Relaxed structures: amorphous SiO2/HfO2 with an oxide layer of 75% Ra and 25% Zr

Each slab has the added oxide between SiO2 below and HfO2 above. Learned potentials melted, quenched and relaxed it. DFT then relaxed only its middle, for up to 12 steps.

A slab (Hf24O106Ra6Si24Zr2), relaxed in r2SCAN:
162
Lattice="10.5 0 0 0 10.5 0 0 0 30" pbc="T T F"
O 3.55 8.438 5.227
O 6.117 7.909 5.288
O 0.806 8.001 5.421
O 8.722 7.001 5.459
O 2.307 5.9 5.668
Si 2.321 7.546 5.849
O 5.354 0.035 5.886
O 6.654 5.325 5.929
Si 4.986 8.916 5.913
Si 7.18 6.887 6.019
O 6.625 2.439 6.29
Si 10.06 7.42 6.325
Si 6.469 0.862 6.811
O 7.717 10.283 6.754
O 0.992 3.598 6.862
Si 6.401 3.985 6.872
Si 1.484 5.181 6.916
O 0.138 6.085 7.086
O 4.889 4.062 7.441
O 9.618 8.591 7.377
O 7.299 7.582 7.504
O 2.421 7.739 7.463
O 4.834 8.659 7.519
Si 8.091 9.01 7.742
O 7.447 4.266 8.071
O 2.571 5.163 8.142
Si 1.266 2.675 8.197
O 0.709 1.144 8.309
Si 3.432 8.661 8.314
O 2.777 10.134 8.306
O 6.251 1.048 8.435
O 2.889 2.609 8.388
Si 3.678 4.028 8.508
O 7.714 9.564 9.248
Si 1.632 0.166 9.292
O 0.564 3.432 9.418
Si 7.445 4.836 9.621
Si 6.827 0.333 9.8
O 8.661 5.875 9.806
O 3.731 8.165 9.799
O 4.093 3.918 10.044
O 0.794 9.545 10.068
O 2.599 0.838 10.448
O 7.851 3.487 10.354
O 5.392 0.037 10.496
O 6.153 5.454 10.452
O 7.725 1.103 10.963
Si 0.589 3.619 11.004
Si 9.549 6.119 11.148
O 9.944 7.647 11.094
Si 4.009 0.481 11.207
O 0.379 5.189 11.2
Si 3.533 8.125 11.403
Si 8.299 2.538 11.535
Si 3.633 3.379 11.508
Si 0.645 8.656 11.471
O 9.959 2.602 11.636
O 2.018 3.263 11.691
O 2.005 7.695 11.666
O 4.251 1.923 11.949
Si 5.397 5.662 11.923
O 4.635 7.096 11.963
O 3.706 9.628 12.075
O 4.27 4.556 12.38
O 8.821 5.661 12.499
O 0.404 9.425 12.797
O 7.784 3.202 12.934
O 6.419 5.544 13.141
Si 7.839 4.818 13.493
Ra 1.007 1.166 13.846
O 8.211 4.941 15.009
Ra 1.353 7.379 15.171
O 2.063 2.724 15.679
O 1.5 9.892 15.709
O 10.117 1.801 16.172
O 8.965 9.502 16.242
O 3.565 7.117 16.411
Si 0.928 2.562 16.816
Ra 7.943 3.04 16.898
Ra 8.098 7.245 17.103
Zr 0.032 10.136 17.075
Ra 3.83 9.808 17.332
Ra 3.932 3.052 17.538
O 0.726 3.993 17.582
O 0.599 8.197 17.647
O 5.988 1.293 17.739
O 1.395 1.34 17.856
O 5.757 4.893 17.995
Zr 4.341 6.49 18.083
O 5.756 8.061 18.13
O 3.041 5.204 19.194
O 10.241 10.094 19.32
O 3.123 7.708 19.384
Hf 6.431 1.141 19.636
O 10.253 2.744 19.613
O 7.605 2.939 19.573
O 7.855 6.181 19.628
O 0.27 6.325 19.643
Hf 1.013 8.237 19.604
O 7.562 9.847 19.614
O 2.231 10.016 19.635
O 2.324 2.785 19.747
Hf 1.01 4.447 19.653
Hf 1.041 1.17 19.996
O 5.335 6.45 20.041
O 5.096 2.636 20.097
Hf 6.298 4.633 20.084
O 5.021 10.191 20.093
Hf 6.148 8.345 20.172
Hf 9.108 6.341 21.147
Hf 3.578 6.393 21.137
O 10.039 8.215 21.108
Hf 8.915 9.903 21.137
Hf 8.928 2.85 21.185
Hf 3.423 9.659 21.241
Hf 3.55 3.098 21.29
O 10.088 4.558 21.282
O 10.113 1.062 21.494
O 4.793 4.682 21.524
O 7.504 1.142 21.581
O 2.22 4.696 21.607
O 2.147 8.059 21.644
O 7.562 8.14 21.64
O 4.733 8.156 21.632
O 2.521 1.111 21.652
O 7.576 4.568 21.678
O 3.424 2.876 23.318
O 8.673 2.874 23.317
O 3.425 6.365 23.317
O 8.674 6.37 23.316
O 3.427 9.866 23.312
O 8.68 9.868 23.316
O 0.894 2.869 23.507
O 6.145 2.87 23.511
O 0.895 6.368 23.508
O 6.146 6.368 23.513
O 0.9 9.869 23.515
O 6.15 9.867 23.505
Hf 2.011 1.12 23.797
Hf 7.263 1.121 23.793
Hf 2.014 4.62 23.799
Hf 7.263 4.62 23.799
Hf 2.014 8.117 23.795
Hf 7.266 8.118 23.798
Hf 4.676 2.869 24.903
Hf 9.925 2.869 24.901
Hf 4.677 6.367 24.904
Hf 9.928 6.368 24.902
Hf 4.679 9.866 24.896
Hf 9.927 9.868 24.904
O 0.57 1.12 25.326
O 3.38 1.121 25.268
O 5.821 1.116 25.318
O 8.627 1.123 25.269
O 0.575 4.616 25.325
O 3.381 4.626 25.277
O 5.825 4.615 25.328
O 8.632 4.626 25.274
O 0.576 8.116 25.324
O 3.383 8.119 25.267
O 5.826 8.12 25.325
O 8.634 8.121 25.274

A slab (Hf24O106Ra6Si24Zr2), relaxed in r2SCAN:
162
Lattice="10.5 0 0 0 10.5 0 0 0 30" pbc="T T F"
O 10.174 3.996 5.32
O 0.719 6.55 5.388
O 10.313 9.225 5.481
O 7.575 3.194 5.622
O 9.475 1.37 5.711
O 2.319 4.42 5.699
O 6.128 1.006 5.798
Si 9.132 2.937 6.029
O 4.923 3.544 5.973
Si 0.816 5 5.952
Si 0.765 8.012 6.092
O 4.152 6.164 6.241
O 2.261 8.677 6.152
Si 6.217 2.586 6.299
Si 10.264 0.127 6.365
O 5.412 8.695 6.375
Si 3.755 4.588 6.471
O 3.888 0.28 6.551
O 1.303 0.606 6.581
Si 5.433 10.312 6.692
Si 2.505 10.096 6.954
Si 4.936 7.294 7.117
O 9.269 3.171 7.633
O 0.504 5.069 7.55
O 6.242 6.45 7.564
O 0.287 7.834 7.636
O 9.679 10.195 7.828
O 6.409 2.52 7.925
O 3.454 4.271 8.035
O 8.171 8.088 7.986
O 6.099 10.469 8.175
Si 9.75 4.507 8.418
O 4.032 7.667 8.421
Si 9.619 8.668 8.386
O 8.523 5.543 8.544
O 2.544 9.824 8.546
Si 7.463 6.754 8.557
Si 6.594 1.3 8.986
O 3.656 1.803 9.259
Si 3.554 3.42 9.409
Si 3.336 8.729 9.432
O 8.111 1.07 9.515
O 10.301 4.499 9.948
O 6.84 7.215 9.969
O 9.797 8.502 9.984
O 2.21 3.603 10.311
O 4.872 3.999 10.269
O 4.263 9.738 10.299
O 5.793 1.344 10.393
O 7.673 3.41 10.365
O 2.381 7.861 10.387
Si 4.229 0.863 10.532
O 10.268 2.109 10.523
Si 8.633 2.057 10.676
Si 0.667 3.49 10.882
Si 6.308 3.953 11.074
Si 6.952 6.961 11.546
Si 9.589 8.494 11.606
O 6.621 5.399 11.711
O 3.532 1.23 11.905
Si 2.026 7.408 11.909
O 8.478 7.305 12.031
O 8.316 1.784 12.234
O 1.974 5.888 12.26
O 0.552 8.048 12.271
O 9.266 9.87 12.257
O 6.057 3.118 12.448
O 5.818 7.764 12.366
O 0.729 3.451 12.477
Ra 0.978 0.597 12.814
O 3.147 8.195 12.847
Ra 3.408 3.931 13.034
Si 7.34 2.533 13.297
Si 4.615 7.864 13.476
O 8.164 3.611 14.127
O 6.581 1.452 14.276
Ra 10.309 5.516 14.329
O 4.618 6.504 14.364
O 4.99 9.179 14.364
O 3.093 1.493 14.696
Zr 4.787 0.627 14.793
O 2.292 5.019 15.493
Zr 3.918 5.804 16.212
Ra 7.089 8.589 16.199
Ra 7.862 2.556 16.492
O 5.243 0.573 16.709
Ra 1.738 2.593 16.66
O 9.515 7.501 16.674
O 4.963 4.234 16.802
O 10.133 0.862 17.037
O 10.055 4.105 17.041
O 4.594 7.558 16.985
O 3.275 5.633 18.478
O 6.17 2.399 18.609
Hf 9.674 7.6 18.56
O 5.968 9.263 18.642
O 8.503 9.378 18.6
Hf 4.944 0.609 18.738
O 3.582 2.315 18.69
O 8.442 5.874 18.711
O 3.451 9.565 18.73
Hf 9.893 0.406 18.862
Hf 4.919 4.076 18.851
Hf 9.848 4.372 18.933
O 5.777 5.948 18.854
O 8.981 2.387 18.983
Hf 4.664 7.705 18.953
O 0.544 9.046 19.186
O 0.495 6.196 19.293
O 1.158 3.808 19.732
O 1.132 0.905 19.826
Hf 2.198 5.68 20.129
Hf 2.175 9.557 20.2
Hf 2.416 2.352 20.325
Hf 7.433 2.368 20.292
Hf 7.221 5.932 20.324
Hf 7.298 9.329 20.294
O 6.221 0.623 20.358
O 6.244 4.078 20.454
O 3.103 7.588 20.505
O 6.046 7.688 20.601
O 8.733 0.524 20.745
O 3.547 4.135 20.703
O 8.654 7.645 20.68
O 3.519 0.624 20.774
O 8.739 4.2 20.776
O 2.301 2.38 22.388
O 7.551 2.382 22.393
O 2.292 5.866 22.391
O 7.542 5.866 22.393
O 2.299 9.37 22.39
O 7.551 9.37 22.391
O 4.826 2.375 22.586
O 10.075 2.372 22.583
O 4.818 5.874 22.592
O 10.069 5.868 22.587
O 4.821 9.371 22.587
O 10.075 9.366 22.58
Hf 3.71 0.624 22.875
Hf 8.962 0.619 22.873
Hf 3.705 4.123 22.878
Hf 8.952 4.119 22.879
Hf 3.705 7.621 22.878
Hf 8.957 7.617 22.876
Hf 1.042 2.371 23.971
Hf 6.293 2.374 23.976
Hf 1.037 5.867 23.975
Hf 6.289 5.872 23.979
Hf 1.041 9.367 23.971
Hf 6.291 9.371 23.973
O 2.333 0.623 24.339
O 7.584 0.624 24.34
O 2.329 4.12 24.349
O 2.329 7.619 24.346
O 7.581 7.619 24.344
O 5.145 0.623 24.401
O 10.394 0.617 24.398
O 5.138 4.122 24.407
O 7.579 4.122 24.354
O 10.387 4.118 24.405
O 5.14 7.626 24.408
O 10.39 7.62 24.403

A slab (Hf24O106Ra6Si24Zr2), relaxed in r2SCAN:
162
Lattice="10.5 0 0 0 10.5 0 0 0 30" pbc="T T F"
O 3.506 0.895 5.346
O 6.03 0.002 5.473
O 0.724 1.404 5.496
O 8.492 1.073 5.574
O 3.828 8.836 5.785
Si 4.524 10.298 6.009
Si 2.151 1.126 6.229
O 1.508 7.546 6.346
Si 7.138 0.727 6.419
Si 9.848 1.529 6.354
O 7.426 4.479 6.402
O 4.62 3.964 6.458
O 1.972 4.996 6.555
O 9.909 5.659 6.637
O 9.697 3.078 6.76
Si 2.565 8.672 6.829
O 6.497 2.115 6.99
Si 0.924 6.165 7.021
O 1.912 10.171 6.951
O 2.488 2.455 7.125
Si 6.124 3.7 7.061
Si 3.104 3.962 7.125
Si 8.919 4.444 7.108
O 4.598 0.019 7.647
O 7.571 10.186 7.603
O 9.974 0.565 7.667
O 3.237 8.404 8.304
Si 8.942 10.105 8.485
O 6.092 4.233 8.605
O 3.309 4.565 8.591
O 0.801 6.593 8.59
O 8.658 4.427 8.727
O 9.435 8.549 8.719
Si 4.135 9.627 8.932
Si 0.016 7.64 9.514
Si 7.322 4.276 9.66
O 5.442 9.337 9.79
O 8.64 0.231 9.919
O 3.04 10.398 9.882
Si 3.462 4.522 10.225
O 1.144 8.511 10.291
O 0.573 0.554 10.639
O 7.197 2.941 10.553
O 7.269 5.612 10.604
O 9.648 6.824 10.582
Si 1.754 9.955 10.731
O 4.09 3.056 10.848
O 4.111 5.756 10.971
O 7.424 8.291 11.021
O 2.02 4.149 11.114
Si 9.559 0.471 11.214
Si 8.151 6.868 11.179
Si 6.151 9.341 11.264
O 6.641 0.419 11.671
Si 7.295 1.953 11.874
O 8.974 1.771 11.97
Si 2.884 3.03 11.971
O 2.166 9.705 12.3
O 9.44 9.766 12.281
O 2.132 1.692 12.44
O 5.216 8.739 12.389
O 8.387 6.446 12.722
Ra 2.655 7.064 12.874
O 6.886 2.719 13.199
Si 2.044 0.403 13.444
O 3.453 3.634 13.372
Ra 5.816 5.143 13.362
Si 9.654 9.832 13.91
O 0.548 0.203 14.069
Si 8.904 6.871 14.219
O 9.8 8.238 14.222
O 3.135 0.251 14.591
O 9.93 5.733 14.746
Ra 9.555 2.853 14.829
Ra 5.764 9.667 14.758
O 8.592 0.045 14.85
O 7.459 6.927 14.947
Si 2.982 3.559 14.98
O 4.019 7.702 15.018
O 1.736 2.538 15.164
O 2.899 5.143 15.254
O 4.124 2.79 15.843
Zr 2.922 1.103 16.514
Hf 3.494 6.655 16.526
O 5.404 5.772 16.57
O 1.553 7.221 16.591
Hf 0.037 6.067 16.711
O 8.438 4.58 16.86
Zr 7.239 6.482 16.994
O 9.056 7.355 17.033
O 4.505 0.033 17.095
O 0.928 4.317 17.059
O 1.508 0.007 17.386
O 6.468 8.274 17.563
Ra 8.854 9.89 17.736
Ra 5.244 3.657 18.063
O 3.195 5.374 18.446
O 3.481 7.958 18.479
O 2.903 2.424 18.577
O 7.49 2.449 18.668
Hf 8.763 4.016 18.743
Hf 5.17 9.342 18.661
O 10.383 2.724 18.848
Hf 1.586 4.157 18.907
O 10.221 5.532 18.96
O 7.377 5.598 19.038
O 0.152 8.414 18.986
Hf 1.905 9.386 19.004
O 6.532 0.024 19.335
O 3.702 10.331 19.669
Hf 3.454 6.583 20.131
O 1.392 0.469 20.205
O 8.882 0.534 20.383
Hf 7.133 1.539 20.398
Hf 3.252 1.593 20.409
O 1.699 5.675 20.428
Hf 0.074 7.027 20.361
O 5.058 5.459 20.451
O 5.362 8.04 20.539
Hf 10.401 1.714 20.558
O 5.164 2.333 20.711
Hf 6.73 6.506 20.698
O 1.702 3.007 20.826
O 8.677 3.209 20.835
O 8.635 7.438 20.842
O 1.874 8.177 20.798
O 3.439 4.854 22.412
O 6.944 4.853 22.408
O 10.454 4.853 22.412
O 3.448 10.102 22.419
O 6.951 10.103 22.421
O 10.453 10.104 22.416
O 3.451 2.326 22.612
O 6.955 2.328 22.609
O 10.453 2.326 22.614
O 3.446 7.577 22.613
O 6.948 7.577 22.604
O 10.447 7.578 22.607
Hf 1.701 3.444 22.9
Hf 5.201 3.443 22.894
Hf 8.704 3.441 22.896
Hf 1.697 8.694 22.9
Hf 5.198 8.694 22.904
Hf 8.699 8.694 22.899
Hf 3.452 0.857 24.003
Hf 6.953 0.86 24.003
Hf 10.453 0.855 24.003
Hf 3.444 6.105 23.997
Hf 6.946 6.107 23.992
Hf 10.447 6.108 23.997
O 1.704 2.006 24.43
O 5.205 2.006 24.423
O 8.702 2.007 24.43
O 1.698 4.814 24.374
O 5.194 4.814 24.363
O 8.697 4.816 24.363
O 1.693 7.257 24.427
O 5.199 7.254 24.425
O 8.694 7.256 24.424
O 1.7 10.063 24.375
O 5.201 10.064 24.376
O 8.706 10.064 24.373

A slab (Hf24O106Ra6Si24Zr2), relaxed in r2SCAN:
162
Lattice="10.5 0 0 0 10.5 0 0 0 30" pbc="T T F"
O 4.682 3.587 5.334
O 3.889 1.062 5.419
O 7.399 4.626 5.446
O 5.248 6.187 5.412
O 4.439 8.883 5.508
O 2.062 2.992 5.771
Si 5.783 4.693 5.83
O 0.279 1.008 5.851
O 9.86 3.636 6.022
Si 3.622 2.554 6.057
O 8.658 9.953 6.107
O 9.553 6.292 6.18
Si 5.192 7.603 6.207
Si 4.602 10.347 6.216
Si 0.587 2.57 6.343
Si 8.778 4.847 6.347
O 6.201 0.14 6.383
O 6.732 8.081 6.484
O 0.325 8.695 6.618
Si 10.162 10.208 6.648
Si 7.301 9.563 6.886
Si 10.303 7.266 7.272
O 5.727 4.439 7.422
O 4.367 7.405 7.577
O 3.867 2.398 7.677
O 4.069 10.345 7.761
O 8.222 4.952 7.893
O 1.017 6.368 7.888
O 0.714 2.523 7.959
O 10.142 0.188 8.202
O 9.318 7.638 8.516
O 7.586 9.566 8.489
Si 6.739 4.906 8.58
Si 4.22 1.172 8.703
Si 10.347 1.604 8.97
O 8.744 2.102 9.011
Si 4.479 6.776 9.05
O 5.854 1.301 9.169
O 5.983 6.157 9.237
O 1.792 8.518 9.17
O 3.1 5.946 9.268
Si 1.75 6.846 9.251
Si 8.564 8.666 9.467
Si 7.251 2.117 9.725
O 6.83 3.702 9.703
O 3.3 1.399 9.99
O 4.399 7.821 10.341
O 9.818 9.255 10.313
O 0.465 1.451 10.425
Si 0.806 8.632 10.499
O 7.524 8.305 10.608
O 0.882 6.969 10.666
O 7.504 1.287 11.109
Zr 6.537 9.92 11.319
Si 3.646 1.397 11.588
O 1.333 9.647 11.613
O 4.632 0.104 11.692
Si 0.805 0.681 11.823
Si 4.379 7.537 12.008
O 4.421 2.666 12.204
O 2.208 1.336 12.379
O 4.391 6.056 12.515
O 5.803 8.293 12.47
O 10.105 0.792 12.867
O 3.412 8.482 12.96
O 6.99 10.304 13.221
O 6.726 2.718 13.48
Hf 8.25 1.417 13.596
Ra 6.931 5.719 13.646
Si 5.109 2.587 13.714
O 9.614 5.397 13.723
Zr 4.886 9.662 13.851
O 4.598 1.157 14.356
O 9.506 2.849 14.631
O 4.667 3.774 14.698
Si 9.972 4.425 14.878
Ra 2.998 6.58 15.124
Ra 1.609 0.874 15.45
O 4.878 8.702 15.435
O 8.048 0.897 15.456
O 1.004 4.445 15.534
O 7.321 6.709 16.068
O 9.052 4.638 16.279
O 9.834 7.117 16.606
Hf 8.579 2.424 16.662
O 6.847 3.256 16.731
O 2.025 8.888 16.721
Hf 4.862 3.662 16.784
Si 8.561 6.128 16.877
Ra 6.989 9.281 16.927
O 2.786 3.206 16.988
O 4.592 5.495 17.05
Si 1.299 3.847 17.081
O 0.216 2.615 17.205
O 10.279 10.428 17.153
Hf 0.113 8.54 17.715
O 2.344 0.876 18.11
O 1.153 4.899 18.274
O 8.641 1.591 18.488
O 8.285 5.894 18.475
Hf 2.812 9.464 18.457
O 4.818 9.743 18.513
O 4.992 2.715 18.596
O 8.852 8.64 18.85
Hf 0.167 1.123 18.902
O 1.444 7.547 18.897
Hf 3.272 2.219 19.429
O 0.981 9.806 19.488
Ra 4.668 6.196 19.581
O 1.137 2.634 19.828
O 3.246 4.003 20.244
Hf 8.443 6.832 20.248
Ra 7.279 3.156 20.268
Hf 1.356 4.651 20.299
O 6.762 8.471 20.375
O 3.333 8.698 20.408
Hf 5.122 9.749 20.508
Hf 8.443 9.817 20.541
O 3.648 0.82 20.766
O 9.765 0.77 20.812
Hf 1.36 8.098 20.831
O 6.694 0.545 20.927
O 10.089 5.72 20.875
O 6.886 5.831 20.946
O 2.461 6.272 20.958
O 9.799 8.3 21.092
O 1.328 4.521 22.606
O 4.827 4.521 22.606
O 8.322 4.523 22.609
O 1.338 9.771 22.602
O 4.839 9.771 22.607
O 8.333 9.773 22.603
O 1.33 1.8 22.796
O 4.832 1.799 22.803
O 8.331 1.803 22.8
O 1.332 7.05 22.8
O 4.834 7.05 22.802
O 8.333 7.051 22.801
Hf 3.081 0.686 23.086
Hf 6.582 0.686 23.089
Hf 10.081 0.688 23.082
Hf 3.082 5.937 23.087
Hf 6.581 5.936 23.09
Hf 10.081 5.937 23.089
Hf 1.328 3.272 24.189
Hf 4.828 3.274 24.192
Hf 8.328 3.273 24.193
Hf 1.335 8.524 24.188
Hf 4.836 8.524 24.193
Hf 8.335 8.524 24.19
O 3.076 2.129 24.612
O 6.58 2.126 24.617
O 10.08 2.125 24.613
O 3.077 4.571 24.564
O 6.571 4.568 24.567
O 10.073 4.568 24.563
O 3.083 7.38 24.612
O 6.585 7.376 24.617
O 10.085 7.378 24.616
O 3.086 9.822 24.563
O 6.587 9.82 24.565
O 10.084 9.82 24.555

A slab (Hf24O106Ra6Si24Zr2), relaxed in r2SCAN:
162
Lattice="10.5 0 0 0 10.5 0 0 0 30" pbc="T T F"
O 6.951 3.549 5.282
O 6.337 0.711 5.351
O 8.089 6.135 5.607
O 4.456 2.57 5.652
O 9.718 8.455 5.664
Si 6.037 2.273 5.793
O 7.079 8.586 5.834
O 1.895 8.942 5.816
O 0.237 0.528 5.959
Si 8.378 7.651 6.199
O 2.039 2.406 6.289
Si 7.242 4.876 6.254
O 3.613 6.975 6.343
Si 0.393 9.435 6.258
O 4.548 9.423 6.323
Si 6.135 9.835 6.273
O 5.799 5.492 6.648
Si 3.227 8.515 6.671
O 9.952 2.892 6.78
Si 0.662 1.818 6.865
Si 3.451 2.865 6.908
O 3.433 4.455 7.19
Si 4.321 5.8 7.214
O 6.229 2.314 7.391
O 8.01 4.345 7.599
O 8.595 7.397 7.787
O 6.647 10.227 7.77
O 0.296 9.447 7.871
Si 8.977 3.139 8.062
O 2.76 8.645 8.245
O 3.767 2.085 8.325
Si 6.831 1.205 8.391
O 0.946 1.65 8.475
O 8.358 1.677 8.493
O 4.397 6.359 8.71
Si 1.286 8.733 8.932
O 9.985 3.756 9.148
O 0.512 7.299 9.109
Si 9.4 7.553 9.164
O 4.596 9.941 9.445
Si 4.313 1.078 9.528
O 5.905 1.498 9.706
Si 0.636 2.754 9.725
O 1.938 3.652 10.106
Si 4.843 6.061 10.233
O 1.37 9.578 10.277
O 5.931 4.871 10.445
O 8.748 8.043 10.448
O 3.166 1.103 10.69
O 5.347 7.53 10.652
Si 4.927 9.072 10.802
O 3.493 5.631 11.004
O 10.396 2.263 11.095
Si 2.218 4.728 11.302
O 8.25 3.989 11.436
Si 2.389 10.287 11.389
O 6.129 9.762 11.644
O 0.876 5.623 11.666
O 3.552 9.169 11.67
Si 6.705 4.404 11.837
Si 9.338 2.989 12.153
O 1.531 0.128 12.646
O 6.119 3.141 12.649
O 6.534 5.749 12.716
O 2.26 4.099 12.836
Ra 9.631 9.341 12.811
O 8.609 1.826 12.967
Si 0.85 4.936 13.197
O 10.143 3.864 13.272
Si 6.085 9.748 13.289
O 5.194 0.541 13.743
O 5.843 8.192 13.71
Si 6.747 6.793 13.938
Hf 6.863 1.839 13.986
O 8.308 7.131 14.047
O 7.458 10.265 13.955
O 0.819 5.975 14.395
Ra 2.79 1.135 14.764
O 6.091 6.231 15.305
O 7.019 2.974 15.564
Zr 9.825 6.769 15.612
O 9.735 8.75 15.564
O 2.071 3.187 16.213
O 8.543 5.507 16.39
O 4.113 9.459 16.462
Hf 6.649 4.678 16.565
Ra 3.209 6.791 16.605
Ra 6.609 8.792 16.671
O 8.347 0.289 16.931
O 1.412 10.382 16.875
O 4.7 4.478 16.954
O 4.352 1.537 17.338
O 0.475 7.006 17.264
Zr 9.983 9.835 17.342
Ra 10.213 3.126 17.37
Hf 3.31 3.24 17.684
Hf 3.159 10.355 17.915
O 6.982 4.447 18.53
O 2.132 4.925 18.543
O 5.369 6.798 18.552
O 10.127 0.837 18.736
O 2.257 1.771 18.837
O 3.082 8.491 18.829
O 9.339 8.477 18.885
Ra 6.62 1.49 19.079
O 9.815 4.999 19.127
Hf 0.075 6.775 19.257
O 6.432 9.093 19.485
O 4.167 0.128 19.921
O 4.17 3.626 19.887
Hf 5.635 5.164 19.932
Hf 4.662 8.111 19.933
Hf 2.519 4.968 20.439
O 9.294 2.806 20.501
Hf 8.017 8.406 20.486
Hf 9.979 0.971 20.629
Hf 2.933 1.519 20.628
O 4.002 6.307 20.634
Hf 8.737 4.65 20.79
O 1.321 6.569 20.828
O 9.118 6.727 20.762
O 1.389 0.198 20.987
O 6.841 3.782 20.967
O 6.571 6.823 20.969
O 8.391 10.322 20.975
O 1.674 3.226 21.072
O 5.16 1.555 22.62
O 10.411 1.555 22.614
O 5.161 5.054 22.621
O 10.411 5.056 22.615
O 5.162 8.554 22.62
O 10.412 8.554 22.616
O 2.439 1.55 22.816
O 7.687 1.55 22.816
O 2.439 5.05 22.814
O 7.687 5.051 22.815
O 7.689 8.549 22.816
O 2.44 8.55 22.812
Hf 1.326 3.3 23.099
Hf 6.575 3.3 23.104
Hf 1.326 6.8 23.098
Hf 6.575 6.8 23.104
Hf 1.327 10.3 23.099
Hf 6.576 10.299 23.105
Hf 3.912 1.548 24.205
Hf 9.164 1.549 24.2
Hf 3.911 5.049 24.204
Hf 9.163 5.05 24.201
Hf 3.911 8.548 24.203
Hf 9.164 8.548 24.202
O 2.766 3.301 24.626
O 5.207 3.302 24.578
O 8.018 3.3 24.626
O 10.458 3.301 24.571
O 2.765 6.8 24.626
O 5.207 6.803 24.578
O 8.018 6.799 24.629
O 10.459 6.802 24.573
O 2.767 10.299 24.627
O 5.207 10.302 24.577
O 8.018 10.299 24.628
O 10.458 10.303 24.572

A slab (Hf24O106Ra6Si24Zr2), relaxed in r2SCAN:
162
Lattice="10.5 0 0 0 10.5 0 0 0 30" pbc="T T F"
O 7.549 8.555 5.388
O 10.416 8.448 5.525
O 9.002 6.321 5.569
O 5.518 10.246 5.733
O 6.22 2.295 5.92
Si 8.935 7.883 5.929
O 3.552 1.296 6.03
O 8.865 1.651 6.113
O 2.268 9.375 6.141
O 2.024 6.709 6.182
O 0.997 1.225 6.258
O 0.493 4.634 6.328
Si 5.123 1.172 6.41
O 8.237 4.099 6.379
Si 1.264 8.144 6.429
Si 6.49 9.203 6.467
Si 7.66 2.62 6.632
Si 9.44 5.14 6.598
Si 2.34 0.419 6.664
Si 1.809 5.321 7.048
Si 10.136 1.412 7.083
O 5.609 8.139 7.323
O 3.163 4.462 7.351
O 8.773 8.165 7.538
O 7.305 10.165 7.515
O 9.89 0.076 7.961
O 5.156 1.197 8.048
O 0.75 8.021 7.978
O 10.246 2.674 8.112
O 9.471 5.821 8.075
O 7.465 2.416 8.236
Si 8.641 9.618 8.24
O 2.434 0.303 8.274
O 1.423 5.681 8.601
O 5.323 3.706 8.748
Si 4.047 4.688 8.743
O 4.529 6.225 8.754
Si 0.167 6.698 8.774
Si 5.025 7.752 8.799
Si 6.013 2.256 8.945
O 3.753 8.69 9.215
Si 2.752 9.89 9.558
Si 10.079 2.454 9.785
O 8.543 9.238 9.786
O 3.054 4.041 9.851
O 6.16 8.114 9.898
O 8.847 1.533 10.348
O 0.027 7.089 10.345
O 1.402 9.307 10.254
O 0.945 1.778 10.413
O 6.22 2.055 10.505
O 9.877 3.909 10.48
O 3.241 0.446 10.711
Si 7.343 8.801 10.812
Si 1.008 8.066 11.203
Si 7.501 1.405 11.27
Si 2.816 4.13 11.42
O 6.989 10.356 11.386
Si 2.083 1.301 11.461
O 2.385 7.339 11.651
O 1.381 4.74 11.868
O 3.957 5.153 11.931
Si 10.349 4.205 12.022
O 2.841 2.625 12.089
O 7.709 8.021 12.113
Si 3.372 6.535 12.649
O 0.337 8.635 12.582
O 7.638 2.072 12.735
O 1.577 0.477 12.798
O 9.382 5.117 12.948
O 10.326 2.865 12.951
O 4.701 7.353 13.084
Si 0.671 9.86 13.605
Zr 8.516 3.481 14.01
O 2.778 5.945 14.015
Ra 7.298 9.651 13.977
O 9.851 10.498 14.302
O 7.099 4.909 14.745
Zr 5.251 6.184 14.661
Ra 1.804 2.615 14.853
O 1.42 9.349 14.982
Ra 0.603 6.155 15.369
O 6.388 7.637 15.473
O 9.867 3.499 15.613
O 7.581 2.426 15.682
O 4.857 4.447 15.777
O 9.206 8.074 15.918
O 4.011 6.801 16.127
Hf 10.201 9.818 16.336
Hf 6.647 3.926 16.625
O 0.388 1.231 16.814
O 2.276 4.214 16.917
Hf 7.674 7.096 16.87
Ra 3.447 9.075 16.871
Hf 9.198 2.265 17.106
O 8.184 5.235 17.219
O 8.496 0.166 17.253
Hf 3.801 5.293 17.399
O 0.775 9.182 17.884
O 5.117 3.666 18.128
O 5.988 6.588 18.081
O 2.24 6.674 18.122
O 7.446 2.765 18.243
O 8.354 8.069 18.5
O 5.772 10.023 18.546
O 9.89 2.943 19.044
Hf 7.721 9.833 19.015
Ra 2.471 2.816 19.204
O 2.878 10.335 19.282
Hf 6.12 2.969 19.748
O 4.079 5.403 19.652
Hf 0.975 9.886 19.71
O 9.493 0.057 19.768
Ra 9.438 5.793 19.811
Hf 2.506 6.603 20.015
Hf 5.666 6.676 20.004
O 4.743 1.583 20.146
O 4.084 8.01 20.149
Hf 4.651 10.067 20.165
O 6.732 4.846 20.545
O 7.429 1.423 20.553
Hf 9.523 1.901 20.594
O 1.443 4.988 20.608
O 1.282 8.18 20.612
O 6.69 8.458 20.57
O 1.008 1.282 20.66
O 0.086 3.07 22.236
O 5.333 3.067 22.246
O 0.086 6.562 22.236
O 5.335 6.564 22.246
O 0.089 10.062 22.236
O 5.339 10.063 22.244
O 2.613 3.058 22.438
O 7.86 3.063 22.441
O 2.614 6.558 22.44
O 7.862 6.561 22.442
O 2.616 10.059 22.435
O 7.863 10.061 22.437
Hf 1.504 1.308 22.72
Hf 6.751 1.311 22.73
Hf 1.5 4.809 22.723
Hf 6.748 4.812 22.731
Hf 1.503 8.307 22.721
Hf 6.752 8.312 22.73
Hf 4.084 3.057 23.83
Hf 9.338 3.062 23.824
Hf 4.085 6.557 23.83
Hf 9.339 6.56 23.825
Hf 4.086 10.058 23.828
Hf 9.34 10.06 23.822
O 0.133 1.314 24.19
O 5.381 1.311 24.201
O 0.132 4.814 24.197
O 5.379 4.812 24.204
O 0.133 8.31 24.192
O 5.381 8.31 24.201
O 2.939 1.306 24.252
O 8.194 1.311 24.251
O 2.938 4.806 24.253
O 8.191 4.811 24.255
O 2.939 8.31 24.252
O 8.193 8.313 24.252
